Relaxed crystal structures

CaZr4(PO4)6 (R-3), relaxed in r2SCAN:
{"group": "R-3", "cell": {"a": 8.855, "c": 22.645}, "sites": [["Ca", "3a", 0, 0, 0], ["Zr", "6c", 0, 0, 0.1485], ["Zr", "6c", 0, 0, 0.3613], ["P", "18f", 0.0109, 0.2929, 0.7469], ["O", "18f", 0.0085, 0.1964, 0.8037], ["O", "18f", 0.013, 0.8301, 0.917], ["O", "18f", 0.0407, 0.2132, 0.4096], ["O", "18f", 0.0422, 0.2089, 0.6932]]}

CaTi4(PO4)6 (R-3), relaxed in r2SCAN:
{"group": "R-3", "cell": {"a": 8.405, "c": 22.039}, "sites": [["Ca", "3a", 0, 0, 0], ["Ti", "6c", 0, 0, 0.1479], ["Ti", "6c", 0, 0, 0.3583], ["P", "18f", 0.0055, 0.2873, 0.7477], ["O", "18f", -0.0016, 0.188, 0.8071], ["O", "18f", -0.0085, 0.8173, 0.9135], ["O", "18f", 0.0667, 0.2163, 0.4048], ["O", "18f", 0.0661, 0.2133, 0.6948]]}

BaZr4(PO4)6 (R-3), relaxed in r2SCAN:
{"group": "R-3", "cell": {"a": 8.673, "c": 24.121}, "sites": [["Ba", "3a", 0, 0, 0], ["Zr", "6c", 0, 0, 0.1509], ["Zr", "6c", 0, 0, 0.3522], ["P", "18f", 0.0048, 0.2884, 0.7483], ["O", "18f", -0.0202, 0.1817, 0.8013], ["O", "18f", -0.0046, 0.813, 0.9073], ["O", "18f", 0.0573, 0.2194, 0.3989], ["O", "18f", 0.0733, 0.223, 0.7002]]}

ZnSi22P6H6 (R-3), relaxed in r2SCAN:
{"group": "R-3", "cell": {"a": 9.811, "c": 26.42}, "sites": [["Zn", "3a", 0, 0, 0], ["Si", "6c", 0, 0, 0.0898], ["Si", "6c", 0, 0, 0.4558], ["Si", "18f", 0.7524, 0.8159, 0.122], ["Si", "18f", 0.9141, 0.5285, 0.1224], ["Si", "18f", 0.4229, 0.14, 0.092], ["P", "18f", 0.563, 0.8539, 0.0865], ["H", "18f", 0.4227, 0.1431, 0.0354]]}

HgGe2Si20P6H6 (R-3), relaxed in r2SCAN:
{"group": "R-3", "cell": {"a": 9.839, "c": 27.238}, "sites": [["Hg", "3a", 0, 0, 0], ["Ge", "6c", 0, 0, 0.0934], ["Si", "6c", 0, 0, 0.457], ["Si", "18f", 0.7482, 0.8125, 0.1239], ["Si", "18f", 0.9149, 0.5298, 0.1234], ["Si", "18f", 0.4237, 0.1398, 0.0943], ["P", "18f", 0.5624, 0.8529, 0.0885], ["H", "18f", 0.4223, 0.1422, 0.0394]]}

HgGe2Si20P6H6 (R-3), relaxed in r2SCAN:
{"group": "R-3", "cell": {"a": 9.838, "c": 27.73}, "sites": [["Hg", "3a", 0, 0, 0], ["Ge", "6c", 0, 0, 0.0914], ["Si", "6c", 0, 0, 0.4576], ["Si", "18f", 0.7608, 0.795, 0.1239], ["Si", "18f", 0.8951, 0.5221, 0.1248], ["Si", "18f", 0.5765, 0.8598, 0.0955], ["P", "18f", 0.439, 0.146, 0.091], ["H", "18f", 0.5764, 0.8586, 0.0415]]}

HgGe22P6H6 (R-3), relaxed in r2SCAN:
{"group": "R-3", "cell": {"a": 10.156, "c": 28.313}, "sites": [["Hg", "3a", 0, 0, 0], ["Ge", "6c", 0, 0, 0.0897], ["Ge", "6c", 0, 0, 0.457], ["Ge", "18f", 0.7645, 0.7952, 0.1228], ["Ge", "18f", 0.8938, 0.5212, 0.124], ["Ge", "18f", 0.5779, 0.8596, 0.0943], ["P", "18f", 0.4396, 0.1464, 0.0889], ["H", "18f", 0.5766, 0.8584, 0.04]]}

MnTi4(PO4)6 (R-3), relaxed in r2SCAN:
{"group": "R-3", "cell": {"a": 8.574, "c": 20.943}, "sites": [["Mn", "3a", 0, 0, 0], ["Ti", "6c", 0, 0, 0.1467], ["Ti", "6c", 0, 0, 0.3664], ["P", "18f", 0.0064, 0.2907, 0.7467], ["O", "18f", 0.008, 0.1901, 0.8077], ["O", "18f", 0.0219, 0.8385, 0.9206], ["O", "18f", 0.0301, 0.1991, 0.4163], ["O", "18f", 0.019, 0.1949, 0.688]]}
